Relaxed structures: C2/m PaOBr3(001) on P4/nmm LaOF(100)

2 cells of PaOBr3(001) on 3 of LaOF(100), with [010] along [010]; the film is strained by +1.5% and +0.8% in the plane and −1.1% along its normal. The learned potential PET-MAD placed the film on the substrate, for up to three pairs of terminations. DFT then relaxed up to 6 Å on each side of the interface, with the rest of the substrate held and the rest of the film rigid, and the same atoms of each slab alone.

The interface (36 Br, 27 F, 27 La, 39 O and 12 Pa atoms), relaxed in r2SCAN+rVV10:
141
Lattice="4.0587 0 0 0 17.3914 0 0 0 56" pbc="T T F"
O 0.004 0.122 6.574
F 0.006 2.889 6.646
O 0.004 5.92 6.574
F 0.006 8.686 6.646
O 0.004 11.717 6.574
F 0.006 14.483 6.646
La 2.029 1.296 6.663
La 2.029 7.093 6.663
La 2.029 12.89 6.663
La 4.058 4.572 8.502
La 4.058 10.369 8.502
La 4.058 16.166 8.502
O 2.028 0.053 8.571
F 2.03 2.913 8.594
O 2.028 5.85 8.571
F 2.03 8.71 8.594
O 2.028 11.647 8.571
F 2.03 14.508 8.594
F 0 2.899 10.626
O 0 5.788 10.62
F 0 8.696 10.626
O 0 11.585 10.62
F 0 14.494 10.626
O 0 17.382 10.62
La 2.028 1.248 10.659
La 2.028 7.046 10.659
La 2.028 12.843 10.659
O 2.029 0 12.662
F 2.029 2.899 12.662
La 0 4.543 12.662
O 2.029 5.797 12.662
F 2.029 8.696 12.662
La 0 10.34 12.662
O 2.029 11.594 12.662
F 2.029 14.493 12.662
La 0 16.137 12.662
O 0 0 14.691
La 2.029 1.254 14.691
F 0 2.899 14.691
O 0 5.797 14.691
La 2.029 7.052 14.691
F 0 8.696 14.691
O 0 11.594 14.691
La 2.029 12.849 14.691
F 0 14.493 14.691
O 2.029 0 16.72
F 2.029 2.899 16.72
La 0 4.543 16.72
O 2.029 5.797 16.72
F 2.029 8.696 16.72
La 0 10.34 16.72
O 2.029 11.594 16.72
F 2.029 14.493 16.72
La 0 16.137 16.72
La 2.03 1.235 18.741
F 0 2.879 18.746
La 2.029 7.052 18.725
F 0 8.693 18.705
O 0 11.606 18.744
La 2.029 12.864 18.728
O 0 5.786 18.757
F 0 14.491 18.759
O 0 17.368 18.772
F 2.028 8.701 20.673
O 2.03 0.003 20.818
F 2.03 2.87 20.76
La 0 4.505 20.834
O 2.029 5.774 20.783
La 0 10.333 20.794
O 2.029 11.626 20.794
F 2.03 14.468 20.811
La 0.001 16.122 20.888
F 4.057 8.478 22.339
La 2.03 1.275 22.706
F 0.001 2.829 22.67
La 2.029 6.979 22.665
La 2.03 12.806 22.717
F 0 14.395 22.744
O 0.001 0.111 22.791
O 0 5.836 22.792
O 4.058 11.625 22.815
Br 0.011 9.087 25.024
Br 2.037 16.273 25.068
Br 0.009 2.126 26.14
Br 2.04 6.159 26.561
Br 2.038 11.452 26.896
Pa 2.039 8.786 27.1
Pa 0.008 17.001 27.099
Br 0.009 14.389 27.557
O 2.038 17.279 27.926
O 0.009 8.62 27.975
O 0.008 0.053 29.349
O 2.038 8.905 29.352
Br 2.03 2.845 30.12
Br 0.001 11.541 30.12
Pa 2.038 0.17 30.223
Pa 0.008 8.866 30.223
Br 0.014 6.212 30.566
Br 2.043 14.907 30.566
Br 0.009 0.303 32.352
Br 2.038 8.999 32.352
Br 0.006 3.767 33.399
Br 2.036 12.463 33.399
Br 2.03 6.533 35.195
Br 0.001 15.228 35.195
Pa 2.036 3.876 35.531
Pa 0.007 12.572 35.531
Br 2.045 1.201 35.631
Br 0.015 9.896 35.631
O 0.007 3.92 36.396
O 2.037 12.615 36.396
O 2.037 4.277 37.777
O 0.007 12.973 37.777
Br 0.001 7.001 38.537
Br 2.03 15.697 38.537
Pa 0.008 4.326 38.639
Pa 2.038 13.022 38.639
Br 0.014 1.672 38.983
Br 2.043 10.368 38.983
Br 2.038 4.459 40.769
Br 0.009 13.155 40.769
Br 2.036 7.923 41.816
Br 0.006 16.619 41.816
Br 2.03 1.993 43.612
Br 0.001 10.689 43.612
Pa 0.007 8.032 43.947
Pa 2.036 16.728 43.947
Br 0.015 5.357 44.048
Br 2.045 14.052 44.048
O 2.033 8.088 44.824
O 0.003 16.784 44.824
O 0.004 8.198 46.329
O 2.033 16.893 46.329
Br 0.005 2.248 47.02
Br 2.034 10.944 47.02
Pa 2.026 8.277 47.186
Pa 4.056 16.973 47.186
Br 2.048 5.618 47.449
Br 0.019 14.313 47.449
Br 0.006 8.463 49.371
Br 2.035 17.159 49.371

The strained slab of C2/m PaOBr3(001) alone (36 Br, 12 O and 12 Pa atoms), relaxed in r2SCAN+rVV10:
60
Lattice="4.0587 0 0 0 17.3914 0 0 0 38.4" pbc="T T F"
Br 0.004 8.474 7.064
Br 2.035 17.173 7.064
Br 0.004 2.599 8.9
Br 2.032 11.293 8.899
Pa 2.035 8.652 9.214
Pa 0.007 17.35 9.213
Br 2.035 5.996 9.342
Br 0.007 14.693 9.341
O 2.037 0.025 10.078
O 0.006 8.719 10.078
O 0.008 0.165 11.477
O 2.038 8.86 11.477
Br 2.03 2.9 12.237
Br 0 11.596 12.237
Pa 2.037 0.225 12.339
Pa 0.007 8.921 12.339
Br 0.013 6.267 12.682
Br 2.042 14.963 12.682
Br 0.008 0.358 14.469
Br 2.037 9.054 14.469
Br 0.005 3.823 15.516
Br 2.035 12.518 15.516
Br 2.029 6.588 17.311
Br 0 15.284 17.311
Pa 2.035 3.931 17.647
Pa 0.006 12.627 17.647
Br 2.044 1.256 17.748
Br 0.015 9.952 17.748
O 0.006 3.975 18.513
O 2.035 12.671 18.513
O 2.036 4.332 19.893
O 0.006 13.028 19.893
Br 0 7.056 20.654
Br 2.03 15.752 20.654
Pa 0.007 4.381 20.756
Pa 2.037 13.077 20.756
Br 0.013 1.727 21.099
Br 2.042 10.423 21.099
Br 2.037 4.514 22.886
Br 0.008 13.21 22.886
Br 2.035 7.979 23.933
Br 0.005 16.674 23.933
Br 2.029 2.048 25.728
Br 0 10.744 25.728
Pa 0.006 8.087 26.064
Pa 2.035 16.783 26.064
Br 0.015 5.412 26.165
Br 2.044 14.108 26.165
O 2.032 8.144 26.941
O 0.002 16.839 26.941
O 0.003 8.253 28.446
O 2.032 16.948 28.446
Br 0.004 2.304 29.136
Br 2.033 10.999 29.136
Pa 2.025 8.332 29.302
Pa 4.054 17.028 29.302
Br 2.047 5.673 29.566
Br 0.018 14.368 29.566
Br 0.005 8.518 31.487
Br 2.034 17.214 31.487
